Relaxed structures from a DFT study of a free-standing 0.63 nm thick (100) film of Mo (Im-3m); 4 atomic layers

They can include metastable forms, forms that only their symmetry keeps from distorting, and reference structures, such as a clean host or a free molecule. Many lattices were held, and may come from another functional.

A film (4 Mo atoms), relaxed in PBEsol:
4
Lattice="3.1541 0 0 0 3.1541 0 0 0 19.7" pbc="T T F"
Mo 1.577 1.577 7.681
Mo 0 0 9.007
Mo 1.577 1.577 10.693
Mo 0 0 12.019

A film (4 Mo atoms), relaxed in r2SCAN:
4
Lattice="3.1541 0 0 0 3.1541 0 0 0 19.7" pbc="T T F"
Mo 1.577 1.577 7.656
Mo 0 0 8.986
Mo 1.577 1.577 10.714
Mo 0 0 12.044

A film (4 Mo atoms, net moment 0.6 μB), relaxed in r2SCAN:
4
Lattice="3.1541 0 0 0 3.1541 0 0 0 19.7" pbc="T T F"
Mo 1.577 1.577 7.655
Mo 0 0 8.985
Mo 1.577 1.577 10.715
Mo 0 0 12.045
